Relaxed structures: monolayer SnSe on Pd(111)

The learned potential PET-MAD placed the sheet on the contact. DFT then relaxed the sheet and the contact's outer planes.

The sheet on a slab of the contact (Pd68Se12Sn12), relaxed in r2SCAN+rVV10:
92
Lattice="4.1631 9.0005 0 -8.3263 9.0005 0 0 0 26.1218" pbc="T T F"
Pd 0 0 6.99
Pd -0.98 2.647 6.99
Pd 0.735 4.765 6.99
Pd -1.959 5.294 6.99
Pd -4.653 5.824 6.99
Pd 2.449 6.883 6.99
Pd -0.245 7.412 6.99
Pd -2.939 7.942 6.99
Pd -5.632 8.471 6.99
Pd 1.469 9.53 6.99
Pd -1.224 10.059 6.99
Pd -3.918 10.589 6.99
Pd -6.612 11.118 6.99
Pd 0.49 12.177 6.99
Pd -2.204 12.707 6.99
Pd -4.898 13.236 6.99
Pd -3.184 15.354 6.99
Pd 0.49 3.177 9.244
Pd -2.204 3.706 9.244
Pd 2.204 5.294 9.244
Pd -0.49 5.824 9.244
Pd -3.184 6.353 9.244
Pd -5.877 6.883 9.244
Pd 1.224 7.942 9.244
Pd -1.469 8.471 9.244
Pd -4.163 9.001 9.244
Pd -6.857 9.53 9.244
Pd 2.939 10.059 9.244
Pd 0.245 10.589 9.244
Pd -2.449 11.118 9.244
Pd -5.143 11.648 9.244
Pd -0.735 13.236 9.244
Pd -3.429 13.765 9.244
Pd -4.408 16.413 9.244
Pd 0.245 1.588 11.481
Pd -0.735 4.236 11.481
Pd -3.429 4.765 11.481
Pd 0.98 6.353 11.481
Pd -1.714 6.883 11.481
Pd -4.408 7.412 11.481
Pd -7.102 7.942 11.481
Pd 2.694 8.471 11.481
Pd 0 9.001 11.481
Pd -2.694 9.53 11.481
Pd -5.388 10.059 11.481
Pd 1.714 11.118 11.481
Pd -0.98 11.648 11.481
Pd -3.673 12.177 11.481
Pd -6.367 12.707 11.481
Pd -1.959 14.295 11.481
Pd -4.653 14.824 11.481
Pd 0.583 12.174 13.621
Pd -0.933 2.69 13.72
Pd 0.76 4.835 13.717
Pd -0.198 7.412 13.672
Pd -2.868 7.939 13.719
Pd -5.603 8.483 13.708
Pd -8.282 9.017 13.704
Pd 1.54 9.563 13.73
Pd -4.925 13.232 13.692
Pd -4.588 5.838 13.804
Pd 2.476 6.906 13.805
Pd -1.169 10.089 13.845
Pd -3.879 10.621 13.772
Pd -6.581 11.125 13.796
Pd -2.142 12.721 13.767
Pd -3.139 15.373 13.841
Pd -1.928 5.333 14.465
Sn -4.152 8.984 15.843
Sn 0.13 8.887 15.88
Sn 0.139 13.247 15.878
Sn -3.698 13.622 15.86
Sn -0.14 3.945 15.951
Se 2.16 7.043 16.337
Se -2.047 7.133 16.298
Sn 4.149 9.01 16.257
Se -6.287 7.088 16.448
Se -6.336 11.316 16.374
Se -1.997 11.493 16.408
Se 2.089 11.2 16.756
Se -4.127 4.746 18.531
Se -0.027 4.719 18.546
Se -4.17 13.687 18.545
Se -4.144 9.244 18.619
Se -0.033 9.141 18.694
Se 0.026 0.131 19.028
Sn -2.065 6.533 18.986
Sn 2.078 6.468 18.994
Sn -6.218 11.01 19.093
Sn -2.049 11 19.105
Sn -2.069 15.488 19.099
Sn 2.041 10.873 19.406

The sheet on a slab of the contact (Pd85Se12Sn12), relaxed in r2SCAN+rVV10:
109
Lattice="4.1631 9.0005 0 -8.3263 9.0005 0 0 0 28.3763" pbc="T T F"
Pd 0.245 1.588 7.007
Pd -0.735 4.236 7.007
Pd -3.429 4.765 7.007
Pd 0.98 6.353 7.007
Pd -1.714 6.883 7.007
Pd -4.408 7.412 7.007
Pd -7.102 7.942 7.007
Pd 2.694 8.471 7.007
Pd 0 9.001 7.007
Pd -2.694 9.53 7.007
Pd -5.388 10.059 7.007
Pd 1.714 11.118 7.007
Pd -0.98 11.648 7.007
Pd -3.673 12.177 7.007
Pd -6.367 12.707 7.007
Pd -1.959 14.295 7.007
Pd -4.653 14.824 7.007
Pd 0 0 9.258
Pd -0.98 2.647 9.258
Pd 0.735 4.765 9.258
Pd -1.959 5.294 9.258
Pd -4.653 5.824 9.258
Pd 2.449 6.883 9.258
Pd -0.245 7.412 9.258
Pd -2.939 7.942 9.258
Pd -5.632 8.471 9.258
Pd 1.469 9.53 9.258
Pd -1.224 10.059 9.258
Pd -3.918 10.589 9.258
Pd -6.612 11.118 9.258
Pd 0.49 12.177 9.258
Pd -2.204 12.707 9.258
Pd -4.898 13.236 9.258
Pd -3.184 15.354 9.258
Pd 0.49 3.177 11.49
Pd -2.204 3.706 11.49
Pd 2.204 5.294 11.49
Pd -0.49 5.824 11.49
Pd -3.184 6.353 11.49
Pd -5.877 6.883 11.49
Pd 1.224 7.942 11.49
Pd -1.469 8.471 11.49
Pd -4.163 9.001 11.49
Pd -6.857 9.53 11.49
Pd 2.939 10.059 11.49
Pd 0.245 10.589 11.49
Pd -2.449 11.118 11.49
Pd -5.143 11.648 11.49
Pd -0.735 13.236 11.49
Pd -3.429 13.765 11.49
Pd -4.408 16.413 11.49
Pd 0.245 1.588 13.728
Pd -0.735 4.236 13.728
Pd -3.429 4.765 13.728
Pd 0.98 6.353 13.728
Pd -1.714 6.883 13.728
Pd -4.408 7.412 13.728
Pd -7.102 7.942 13.728
Pd 2.694 8.471 13.728
Pd 0 9.001 13.728
Pd -2.694 9.53 13.728
Pd -5.388 10.059 13.728
Pd 1.714 11.118 13.728
Pd -0.98 11.648 13.728
Pd -3.673 12.177 13.728
Pd -6.367 12.707 13.728
Pd -1.959 14.295 13.728
Pd -4.653 14.824 13.728
Pd -0.89 2.642 15.87
Pd 2.498 6.887 15.922
Pd -5.588 8.497 15.947
Pd -2.224 12.713 15.92
Pd -1.894 5.308 16.044
Pd -0.169 7.41 15.982
Pd -2.906 7.962 15.951
Pd -8.254 9.034 15.978
Pd -1.182 10.096 16.008
Pd -3.883 10.605 16.042
Pd -6.562 11.162 15.972
Pd 0.554 12.192 16.02
Pd -4.868 13.309 15.962
Pd -3.153 15.381 16.047
Pd 1.525 9.561 16.076
Pd -4.597 5.844 16.156
Pd 0.768 4.794 16.656
Sn -1.332 3.733 18.114
Sn 2.819 8.378 18.123
Sn -1.464 8.492 18.091
Sn -1.056 13.012 18.118
Sn -5.778 12.44 18.194
Se 0.641 6.614 18.499
Sn -5.666 8.496 18.494
Se -3.606 6.594 18.609
Se -3.646 10.802 18.619
Se -3.475 15.532 18.578
Se 0.698 10.964 18.676
Se 0.614 1.701 19
Se -1.438 4.235 20.768
Se -5.661 13.209 20.792
Se -1.472 13.173 20.8
Se 2.667 8.625 20.944
Se -1.455 8.713 20.872
Sn 0.618 6.037 21.201
Sn -3.559 14.956 21.233
Sn -3.536 5.986 21.278
Se -5.606 8.623 21.253
Sn -3.524 10.493 21.338
Sn 0.644 10.474 21.365
Sn 0.575 1.365 21.648
